Relaxed structures from a DFT study of a vacancy of C in C (Fd-3m)

They can include metastable forms and reference structures, such as a clean host or a free molecule. Learned potentials proposed many of the starting structures, and made any amorphous part.

A periodic cell (C255), relaxed in HSE06:
255
Lattice="-7.0907 7.0907 7.0907 7.0907 -7.0907 7.0907 7.0907 7.0907 -7.0907" pbc="T T T"
C 7.092 5.318 -5.319
C 6.204 4.432 -4.433
C 9.748 4.429 -4.425
C 6.204 7.973 -4.436
C 5.317 8.857 -3.552
C 7.09 3.546 -3.545
C 10.636 3.542 -3.541
C 5.317 5.318 -3.546
C 7.091 7.089 -3.548
C 6.203 2.661 -2.66
C 9.748 2.657 -2.656
C 4.43 4.433 -2.66
C 7.976 4.431 -2.658
C 2.658 6.205 -2.658
C 6.204 6.203 -2.66
C 4.431 7.975 -2.66
C 2.661 9.751 -2.658
C 3.545 1.777 -1.775
C 7.088 1.773 -1.772
C 10.633 1.77 -1.77
C 5.317 3.547 -1.773
C 8.862 3.545 -1.771
C 3.544 5.318 -1.772
C 7.09 5.318 -1.772
C 1.772 7.091 -1.771
C 5.317 7.089 -1.773
C 3.546 8.863 -1.772
C 1.779 10.639 -1.769
C 2.657 0.893 -0.889
C 6.2 0.889 -0.886
C 9.745 0.884 -0.884
C 13.295 0.885 -0.885
C 0.885 2.66 -0.886
C 4.431 2.661 -0.887
C 7.975 2.66 -0.886
C 11.521 2.657 -0.885
C 2.658 4.432 -0.886
C 6.203 4.432 -0.886
C 9.749 4.431 -0.885
C 0.885 6.205 -0.885
C 4.431 6.204 -0.886
C 7.976 6.204 -0.886
C 2.659 7.976 -0.886
C 6.203 7.975 -0.887
C 0.889 9.752 -0.884
C 0.002 -0.001 0
C 10.632 -0.001 0.001
C 1.772 1.774 0
C 5.317 1.774 0
C 8.861 1.774 0.001
C 12.408 1.771 0
C -0.001 3.545 0
C 3.544 3.546 0
C 7.089 3.546 0.001
C 1.772 5.318 0
C 5.317 5.318 0
C -0.001 7.091 0.001
C 3.544 7.09 0.001
C 7.089 7.09 0
C 1.772 8.862 0.001
C 5.317 8.862 0
C 0.002 10.637 0.001
C 9.744 -0.887 0.887
C 0.889 0.884 0.885
C 4.434 0.889 0.887
C 7.977 0.893 0.889
C 11.52 0.885 0.886
C -0.887 2.657 0.886
C 2.659 2.66 0.886
C 6.203 2.661 0.887
C 9.749 2.66 0.887
C 0.885 4.431 0.886
C 4.431 4.432 0.887
C 7.976 4.432 0.887
C -0.888 6.205 0.886
C 2.658 6.204 0.887
C 6.203 6.204 0.887
C 0.885 7.976 0.887
C 4.431 7.975 0.887
C 2.657 9.743 0.889
C -0.887 9.751 0.886
C 0.89 11.523 0.886
C -0.886 13.294 0.886
C 6.249 -0.807 0.966
C 10.632 -1.772 1.772
C 1.779 -0.003 1.77
C 5.316 0.006 1.779
C 8.859 0.001 1.774
C 12.408 -0.002 1.771
C 0.001 1.77 1.771
C 3.546 1.773 1.772
C 7.089 1.777 1.776
C 10.634 1.772 1.772
C 1.772 3.545 1.772
C 5.317 3.547 1.774
C 8.863 3.546 1.774
C -0.001 5.318 1.772
C 3.544 5.318 1.773
C 7.09 5.318 1.773
C 1.771 7.09 1.773
C 5.317 7.089 1.774
C -0.001 8.864 1.772
C 3.545 8.859 1.776
C 1.774 10.635 1.774
C 6.2 -2.659 2.662
C 9.745 -2.658 2.657
C 0.889 -0.888 2.657
C 4.434 -0.886 2.662
C 7.977 -0.884 2.666
C 11.52 -0.887 2.658
C 2.661 0.885 2.658
C 6.203 0.9 2.673
C 9.748 0.887 2.66
C 0.886 2.657 2.657
C 4.431 2.661 2.661
C 7.977 2.662 2.661
C 11.522 2.658 2.658
C -0.888 4.431 2.657
C 2.658 4.431 2.659
C 6.204 4.433 2.661
C 0.884 6.204 2.659
C 4.43 6.203 2.661
C -0.888 7.978 2.658
C 2.657 7.974 2.661
C 6.203 7.975 2.661
C 0.886 9.749 2.66
C 4.431 9.736 2.673
C 7.088 -3.545 3.546
C 10.633 -3.543 3.543
C 1.772 -1.773 3.547
C 5.317 -1.773 3.548
C 8.861 -1.772 3.547
C 3.546 -0.001 3.546
C 7.089 0.003 3.55
C 10.634 -0.001 3.545
C 1.772 1.771 3.544
C 8.863 1.774 3.547
C -3.545 3.546 3.545
C -0.002 3.542 3.542
C 3.544 3.546 3.546
C 7.091 3.547 3.549
C -1.774 5.318 3.544
C 1.771 5.318 3.544
C 5.317 5.318 3.547
C -0.003 7.09 3.545
C 3.542 7.089 3.549
C -1.774 8.87 3.539
C 1.771 8.862 3.547
C 5.317 1.779 3.552
C 5.317 8.857 3.553
C 6.203 -4.433 4.434
C 9.747 -4.429 4.43
C 4.431 -2.66 4.434
C 7.975 -2.659 4.433
C 2.659 -0.887 4.433
C 6.203 -0.886 4.434
C 0.886 0.884 4.43
C 4.431 0.888 4.434
C 7.977 0.888 4.435
C -0.888 2.646 4.419
C 2.657 2.658 4.432
C 6.204 2.663 4.437
C -2.657 4.432 4.43
C 0.886 4.429 4.426
C 4.43 4.432 4.434
C 7.98 4.433 4.434
C -0.891 6.204 4.43
C 2.654 6.203 4.434
C 6.204 6.204 4.434
C -2.66 7.99 4.419
C 0.882 7.976 4.433
C 4.43 7.973 4.437
C 7.09 -5.318 5.319
C 5.317 -3.546 5.32
C 8.862 -3.544 5.318
C 3.544 -1.773 5.319
C 7.089 -1.772 5.319
C 1.772 -0.001 5.318
C 5.317 0.001 5.32
C -0.002 1.769 5.315
C 3.544 1.773 5.319
C 7.091 1.775 5.321
C -1.775 3.539 5.312
C 1.769 3.545 5.318
C 5.317 3.548 5.321
C -3.529 5.319 5.324
C -0.018 5.317 5.323
C 3.541 5.318 5.32
C 7.092 5.318 5.32
C -5.316 7.091 5.318
C -1.773 7.097 5.312
C 1.764 7.088 5.322
C 5.317 7.088 5.321
C -0.842 4.353 6.126
C -2.706 6.283 6.126
C 6.203 -2.659 6.205
C 4.431 -0.886 6.205
C 2.658 0.886 6.205
C 6.204 0.888 6.206
C -2.657 2.656 6.205
C 0.886 2.652 6.202
C 4.43 2.66 6.205
C -4.419 4.437 6.21
C 2.653 4.432 6.205
C 6.205 4.433 6.206
C -6.201 6.204 6.205
C 0.872 6.199 6.21
C 4.429 6.203 6.206
C 3.544 -3.546 7.091
C 1.772 -1.773 7.091
C 5.317 -1.773 7.091
C 3.544 0 7.091
C 1.771 1.771 7.091
C 5.317 1.774 7.091
C 3.541 3.547 7.091
C -3.529 3.55 7.093
C -0.018 3.55 7.09
C -5.31 5.318 7.091
C 1.763 5.318 7.091
C 5.317 5.318 7.091
C -3.529 7.086 7.09
C -0.018 7.086 7.093
C 4.431 -2.659 7.977
C 2.658 -0.886 7.977
C 0.884 0.886 7.977
C 4.43 0.888 7.977
C -0.891 2.656 7.978
C 2.654 2.661 7.976
C 0.872 4.437 7.973
C 4.429 4.433 7.976
C -4.419 6.199 7.973
C -2.706 4.352 8.057
C 5.317 -3.546 8.863
C 3.544 -1.772 8.863
C 1.771 0 8.863
C 5.317 0.001 8.863
C -0.003 1.772 8.863
C 3.542 1.775 8.862
C -1.773 3.539 8.87
C 1.764 3.548 8.861
C 5.317 3.548 8.861
C -3.529 5.317 8.859
C -0.018 5.32 8.859
C 2.659 -2.659 9.75
C 0.885 -0.886 9.75
C 4.431 -0.886 9.748
C 2.657 0.888 9.747
C 0.882 2.66 9.749
C 4.43 2.663 9.746
C 1.772 -1.772 10.635
C -0.001 -0.001 10.637
C 3.545 0.003 10.633
C 1.771 1.774 10.635
C 2.657 -0.884 11.516
C 0.886 0.887 11.522

A periodic cell (C255, charge -1, net moment 3 μB), relaxed in HSE06:
255
Lattice="-7.0907 7.0907 7.0907 7.0907 -7.0907 7.0907 7.0907 7.0907 -7.0907" pbc="T T T"
C 6.204 6.205 -6.206
C 7.091 5.319 -5.319
C 5.318 7.091 -5.319
C 6.205 4.433 -4.432
C 4.431 6.204 -4.432
C 7.09 3.545 -3.546
C 5.318 5.318 -3.546
C 3.545 7.091 -3.546
C 9.748 2.66 -2.659
C 4.43 4.431 -2.66
C 7.976 4.432 -2.658
C 6.204 6.204 -2.658
C 4.432 7.976 -2.659
C 2.659 9.749 -2.658
C 10.635 1.773 -1.772
C 5.317 3.545 -1.774
C 8.862 3.546 -1.772
C 3.543 5.318 -1.775
C 7.09 5.318 -1.772
C 1.772 7.091 -1.773
C 5.318 7.09 -1.772
C 3.546 8.862 -1.772
C 1.77 10.63 -1.767
C 9.748 0.887 -0.885
C 0.884 2.662 -0.884
C 4.43 2.658 -0.888
C 7.975 2.656 -0.89
C 2.658 4.431 -0.888
C 6.203 4.431 -0.887
C 0.886 6.204 -0.887
C 4.428 6.203 -0.89
C 2.659 7.976 -0.885
C 0.887 9.747 -0.884
C 7.09 0 0
C 10.633 0 0.002
C 1.772 1.772 -0.001
C 5.317 1.772 -0.001
C 8.862 1.773 0
C 0 3.548 0.002
C 3.544 3.545 -0.001
C 7.092 3.539 -0.006
C 1.772 5.318 0
C 5.311 5.32 -0.006
C -0.001 7.091 0
C 3.546 7.09 0
C 1.772 8.861 0.002
C 0 10.637 -0.001
C 6.205 -0.887 0.887
C 9.748 -0.886 0.887
C 0.885 0.886 0.885
C 4.43 0.885 0.885
C 7.976 0.887 0.886
C 11.521 0.887 0.887
C -0.888 2.66 0.887
C 2.658 2.658 0.885
C 6.203 2.658 0.885
C 9.746 2.663 0.889
C 0.885 4.433 0.887
C 4.43 4.431 0.885
C 7.97 4.438 0.892
C -0.888 6.205 0.886
C 2.659 6.204 0.886
C 6.21 6.198 0.892
C 0.886 7.976 0.887
C 4.435 7.974 0.889
C 2.659 9.748 0.887
C -0.886 9.751 0.885
C 0.886 11.523 0.885
C 7.033 5.261 1.715
C 3.545 -1.773 1.772
C 7.091 -1.773 1.773
C 10.636 -1.773 1.772
C 1.772 -0.001 1.772
C 5.318 0 1.772
C 8.862 0 1.773
C 0 1.773 1.772
C 3.543 1.77 1.772
C 7.09 1.774 1.773
C 10.635 1.773 1.773
C -1.774 3.546 1.773
C 1.772 3.545 1.772
C 5.311 3.539 1.774
C 8.86 3.552 1.775
C -0.001 5.319 1.773
C 3.546 5.318 1.773
C 1.773 7.09 1.773
C 5.324 7.088 1.775
C -0.001 8.863 1.772
C 3.546 8.863 1.773
C -1.771 10.638 1.772
C 1.772 10.636 1.772
C 2.657 -2.658 2.659
C 6.204 -2.66 2.659
C 0.886 -0.886 2.659
C 4.431 -0.886 2.659
C 7.977 -0.886 2.659
C -0.886 0.885 2.659
C 2.657 0.885 2.658
C 6.204 0.887 2.658
C 9.749 0.887 2.659
C -2.656 2.656 2.66
C 0.886 2.659 2.659
C 4.428 2.656 2.657
C 7.977 2.663 2.659
C -0.888 4.432 2.659
C 2.659 4.432 2.658
C 6.21 4.438 2.652
C 0.886 6.204 2.659
C 4.436 6.204 2.659
C -0.888 7.977 2.658
C 2.659 7.977 2.659
C 0.886 9.75 2.659
C -2.656 9.753 2.657
C 3.543 -3.543 3.545
C 1.772 -1.772 3.545
C 5.318 -1.773 3.545
C 8.862 -1.773 3.544
C 0 -0.001 3.545
C 3.545 0 3.545
C 7.091 0 3.545
C -1.771 1.77 3.545
C 1.772 1.773 3.545
C 5.318 1.773 3.544
C 8.863 1.774 3.545
C -3.54 3.539 3.543
C -0.001 3.545 3.545
C 3.546 3.546 3.544
C 7.093 3.552 3.542
C -1.775 5.318 3.545
C 1.773 5.319 3.545
C 5.324 5.321 3.542
C -0.001 7.09 3.545
C 3.546 7.091 3.545
C -1.774 8.863 3.544
C 1.772 8.863 3.545
C 6.203 -4.431 4.432
C 4.43 -2.658 4.432
C 7.976 -2.66 4.431
C 2.658 -0.886 4.432
C 6.205 -0.886 4.43
C 9.748 -0.887 4.43
C 0.886 0.886 4.432
C 4.432 0.887 4.43
C 7.977 0.887 4.431
C -0.886 2.658 4.432
C 2.659 2.66 4.43
C 6.207 2.663 4.429
C -2.659 4.431 4.432
C 0.886 4.433 4.43
C 4.435 4.435 4.429
C 7.983 4.438 4.425
C -0.888 6.204 4.431
C 2.659 6.205 4.431
C 6.21 6.211 4.425
C -2.663 7.974 4.429
C 0.885 7.976 4.43
C 4.43 7.978 4.432
C -0.888 9.749 4.43
C 7.092 -5.312 5.324
C 5.317 -3.544 5.318
C 8.862 -3.546 5.317
C 3.544 -1.772 5.319
C 7.09 -1.773 5.318
C 1.772 0 5.319
C 5.32 0 5.316
C 0 1.772 5.319
C 3.546 1.773 5.317
C 7.091 1.774 5.317
C -1.772 3.545 5.318
C 1.772 3.548 5.316
C 5.319 3.547 5.316
C -3.54 5.32 5.324
C -0.001 5.318 5.318
C 3.546 5.319 5.317
C 7.093 5.321 5.311
C -1.774 7.09 5.317
C 1.772 7.091 5.318
C 5.311 7.089 5.324
C -3.548 8.861 5.316
C 0 8.861 5.316
C 6.203 -6.204 6.205
C 4.43 -4.43 6.205
C 2.656 -2.656 6.208
C 6.203 -2.658 6.205
C 0.886 -0.886 6.208
C 4.434 -0.885 6.201
C -0.884 0.884 6.208
C 2.659 0.887 6.203
C 6.205 0.887 6.203
C -2.658 2.658 6.205
C 0.887 2.662 6.201
C 4.433 2.66 6.203
C -4.431 4.431 6.205
C -0.886 4.431 6.205
C 2.659 4.433 6.203
C 6.207 4.435 6.2
C -2.656 6.203 6.207
C 0.886 6.204 6.204
C 4.428 6.206 6.207
C -4.435 7.974 6.2
C -0.888 7.976 6.203
C 5.317 -5.317 7.091
C 3.543 -3.544 7.092
C 1.769 -1.77 7.097
C 5.317 -1.772 7.091
C 0.002 -0.003 7.097
C 3.551 -0.002 7.084
C -1.771 1.771 7.092
C 1.77 1.779 7.084
C 5.319 1.773 7.09
C -3.545 3.545 7.091
C 0 3.544 7.091
C 3.546 3.546 7.09
C -5.319 5.318 7.089
C -1.771 5.318 7.093
C 1.772 5.318 7.09
C 5.318 5.319 7.09
C -3.546 7.09 7.09
C 4.427 -2.656 7.98
C 2.652 -0.88 7.983
C 0.892 0.88 7.983
C 4.432 0.887 7.976
C -0.884 2.655 7.98
C 2.659 2.66 7.976
C -2.658 4.431 7.978
C 0.886 4.431 7.977
C 4.432 4.433 7.976
C -4.433 6.204 7.976
C 1.829 0.057 8.806
C 3.539 -1.77 8.866
C 5.316 0 8.863
C 0.002 1.766 8.866
C 3.551 1.779 8.865
C -1.773 3.544 8.864
C 1.772 3.544 8.863
C 4.427 -0.886 9.749
C 2.652 0.88 9.743
C 0.886 2.655 9.749
C 2.658 4.431 9.749
C 2.652 -2.653 9.756
C -0.881 0.88 9.756
C -2.663 2.662 9.751
C 3.538 -0.003 10.633
C -1.779 1.779 10.634
C 1.769 1.766 10.633
C 0 3.544 10.636
C 3.544 3.544 10.635
C 1.829 -1.83 10.693
C -0.058 0.057 10.693
C 2.652 -0.893 11.516
C 0.879 0.88 11.516
C 2.656 2.655 11.519
C 1.769 -0.003 12.402
C 0.886 -0.886 13.29
C 0 0 14.18

A periodic cell (C255, charge +1, net moment 1 μB), relaxed in DD-r2SCAN (17.3% exact exchange):
255
Lattice="-7.0916 7.0916 7.0916 7.0916 -7.0916 7.0916 7.0916 7.0916 -7.0916" pbc="T T T"
C 6.204 6.205 -6.205
C 7.089 5.318 -5.317
C 5.318 7.091 -5.319
C 6.203 4.432 -4.431
C 9.733 4.429 -4.415
C 4.431 6.206 -4.431
C 7.975 6.204 -4.43
C 7.088 3.545 -3.543
C 10.632 3.545 -3.54
C 5.317 5.319 -3.545
C 8.856 5.318 -3.538
C 3.546 7.093 -3.544
C 7.09 7.091 -3.546
C 6.202 2.658 -2.657
C 9.747 2.657 -2.655
C 4.43 4.433 -2.659
C 7.972 4.431 -2.654
C 2.659 6.208 -2.658
C 6.203 6.206 -2.658
C 4.433 7.981 -2.657
C 2.661 9.754 -2.656
C 3.544 1.773 -1.773
C 10.636 1.772 -1.771
C 5.317 3.546 -1.772
C 8.861 3.545 -1.77
C 3.544 5.319 -1.773
C 7.088 5.319 -1.77
C 1.773 7.093 -1.772
C 5.318 7.093 -1.772
C 3.548 8.87 -1.769
C 1.774 10.639 -1.77
C 6.201 0.886 -0.883
C 9.75 0.885 -0.886
C 13.295 0.886 -0.886
C 4.431 2.66 -0.886
C 7.975 2.658 -0.884
C 11.522 2.659 -0.885
C 2.658 4.433 -0.887
C 6.203 4.433 -0.885
C 9.749 4.432 -0.885
C 0.886 6.206 -0.886
C 4.431 6.207 -0.886
C 7.976 6.206 -0.885
C 2.66 7.981 -0.884
C 0.886 9.752 -0.884
C 10.637 0 0.001
C 14.182 0 0
C 1.772 1.772 0.002
C 5.318 1.771 0
C 8.863 1.772 -0.002
C -0.001 3.545 0
C 3.545 3.546 0
C 7.09 3.546 0.001
C 10.636 3.545 0
C 1.772 5.319 0
C 5.318 5.319 0
C 8.863 5.319 0.001
C -0.001 7.091 0
C 3.545 7.093 0.001
C 1.77 8.864 0.001
C -0.002 10.637 0.001
C 1.77 12.41 0.002
C 9.752 -0.887 0.886
C 0.885 0.885 0.886
C 4.434 0.886 0.884
C 7.985 0.893 0.897
C 11.523 0.886 0.887
C -0.887 2.659 0.886
C 2.66 2.658 0.885
C 6.204 2.66 0.887
C 9.751 2.66 0.889
C 0.887 4.432 0.885
C 4.432 4.433 0.886
C 7.977 4.433 0.888
C -0.887 6.204 0.886
C 2.659 6.206 0.886
C 6.204 6.207 0.887
C 0.884 7.977 0.888
C 4.431 7.98 0.887
C 2.649 9.746 0.893
C -0.888 9.75 0.887
C 0.882 11.523 0.889
C 6.279 -0.809 0.962
C 3.536 -1.777 1.782
C 10.637 -1.773 1.773
C 1.772 -0.001 1.773
C 5.308 -0.018 1.76
C 8.865 0 1.774
C 0 1.772 1.772
C 3.546 1.77 1.772
C 7.091 1.773 1.774
C 10.637 1.774 1.774
C -1.773 3.546 1.772
C 1.774 3.545 1.771
C 5.318 3.546 1.773
C 8.864 3.546 1.774
C 0 5.318 1.772
C 3.547 5.319 1.771
C 7.091 5.319 1.774
C 1.772 7.091 1.773
C 5.317 7.093 1.773
C -0.002 8.863 1.774
C 3.543 8.864 1.775
C -1.774 10.637 1.774
C 1.766 10.636 1.778
C 6.197 -2.658 2.66
C 9.749 -2.659 2.658
C 4.429 -0.893 2.664
C 7.983 -0.877 2.666
C -0.887 0.885 2.658
C 2.659 0.884 2.659
C 6.214 0.893 2.668
C 9.753 0.889 2.663
C -2.659 2.66 2.66
C 0.888 2.657 2.656
C 4.433 2.658 2.658
C 7.98 2.662 2.663
C -0.886 4.431 2.657
C 2.663 4.431 2.655
C 6.205 4.433 2.66
C 0.887 6.204 2.658
C 4.432 6.206 2.659
C -0.888 7.976 2.659
C 2.657 7.976 2.661
C 0.881 9.749 2.663
C 4.425 9.746 2.669
C 7.088 -3.544 3.544
C 10.636 -3.545 3.546
C 5.316 -1.773 3.548
C 8.863 -1.775 3.545
C 3.545 -0.001 3.546
C 7.091 0 3.548
C -1.773 1.772 3.544
C 1.773 1.772 3.545
C 5.316 1.772 3.546
C 8.865 1.774 3.548
C -3.545 3.547 3.548
C 0.003 3.545 3.541
C 3.547 3.545 3.544
C 7.091 3.546 3.547
C -1.772 5.318 3.545
C 1.779 5.318 3.539
C 5.318 5.319 3.546
C 8.864 5.316 3.547
C -0.001 7.09 3.546
C 3.545 7.091 3.546
C -1.772 8.864 3.546
C 1.77 8.863 3.548
C 5.317 8.864 3.548
C 6.202 -4.431 4.432
C 9.747 -4.43 4.43
C 4.429 -2.66 4.436
C 7.975 -2.659 4.432
C 2.657 -0.888 4.435
C 6.203 -0.887 4.434
C 0.887 0.885 4.431
C 4.432 0.885 4.433
C 7.98 0.889 4.436
C -0.881 2.654 4.424
C 2.662 2.657 4.43
C 6.206 2.66 4.433
C -2.653 4.434 4.432
C 0.902 4.429 4.416
C 4.433 4.432 4.431
C 7.978 4.433 4.435
C -0.885 6.199 4.429
C 2.66 6.204 4.431
C 6.204 6.206 4.432
C -2.67 7.985 4.425
C 0.884 7.976 4.434
C 4.43 7.977 4.434
C 7.09 -5.318 5.319
C 5.317 -3.546 5.32
C 8.863 -3.545 5.319
C 3.544 -1.773 5.321
C 7.091 -1.773 5.319
C 1.772 0 5.32
C 5.318 0 5.32
C 0.001 1.772 5.317
C 3.546 1.772 5.318
C 7.091 1.774 5.32
C 1.777 3.545 5.315
C 5.318 3.545 5.319
C -1.77 3.557 5.324
C -3.53 5.308 5.336
C 0.008 5.315 5.31
C 3.546 5.318 5.318
C 7.09 5.319 5.319
C -1.765 7.074 5.332
C 1.772 7.09 5.319
C 5.318 7.091 5.319
C -0.002 8.861 5.32
C -0.798 4.376 6.116
C -2.736 6.283 6.13
C 7.976 -4.432 6.203
C 6.204 -2.66 6.206
C 4.431 -0.887 6.206
C -0.887 0.889 6.205
C 2.66 0.885 6.205
C 6.204 0.886 6.206
C -2.654 2.669 6.212
C 0.894 2.654 6.199
C 4.432 2.659 6.205
C -4.434 4.434 6.213
C 2.661 4.431 6.204
C 6.204 4.432 6.206
C 0.889 6.199 6.203
C 4.432 6.204 6.205
C 7.975 6.205 6.206
C -4.441 7.985 6.196
C 5.318 -5.319 7.092
C 5.318 -1.773 7.092
C -0.002 0.002 7.092
C 3.545 0 7.092
C -1.774 1.778 7.092
C 1.774 1.772 7.091
C 5.318 1.773 7.092
C 3.546 3.546 7.091
C -3.542 3.557 7.096
C -0.006 3.557 7.088
C 1.773 5.318 7.09
C 5.318 5.318 7.092
C -3.534 7.074 7.101
C -0.014 7.074 7.083
C 4.431 -2.66 7.979
C 2.658 -0.886 7.978
C 0.883 0.889 7.977
C 4.431 0.886 7.978
C -0.894 2.669 7.972
C 2.658 2.66 7.977
C 0.886 4.434 7.971
C 4.431 4.432 7.978
C -4.437 6.199 7.981
C -2.75 4.376 8.068
C -0.018 5.308 8.848
C 3.545 -1.773 8.865
C 1.77 0.001 8.864
C 5.317 0 8.864
C -0.004 1.779 8.862
C 3.544 1.774 8.864
C 1.77 3.547 8.863
C -1.778 3.557 8.86
C 4.432 -0.887 9.75
C -0.889 0.889 9.75
C 2.655 0.889 9.748
C 0.882 2.662 9.749
C 2.66 -2.659 9.752
C 0.885 -0.884 9.751
C 4.429 2.66 9.751
C -0.002 0.001 10.637
C 3.544 0 10.636
C 1.77 1.774 10.636
C 2.652 -0.877 11.518
C 0.882 0.889 11.522
C 1.77 0 12.411
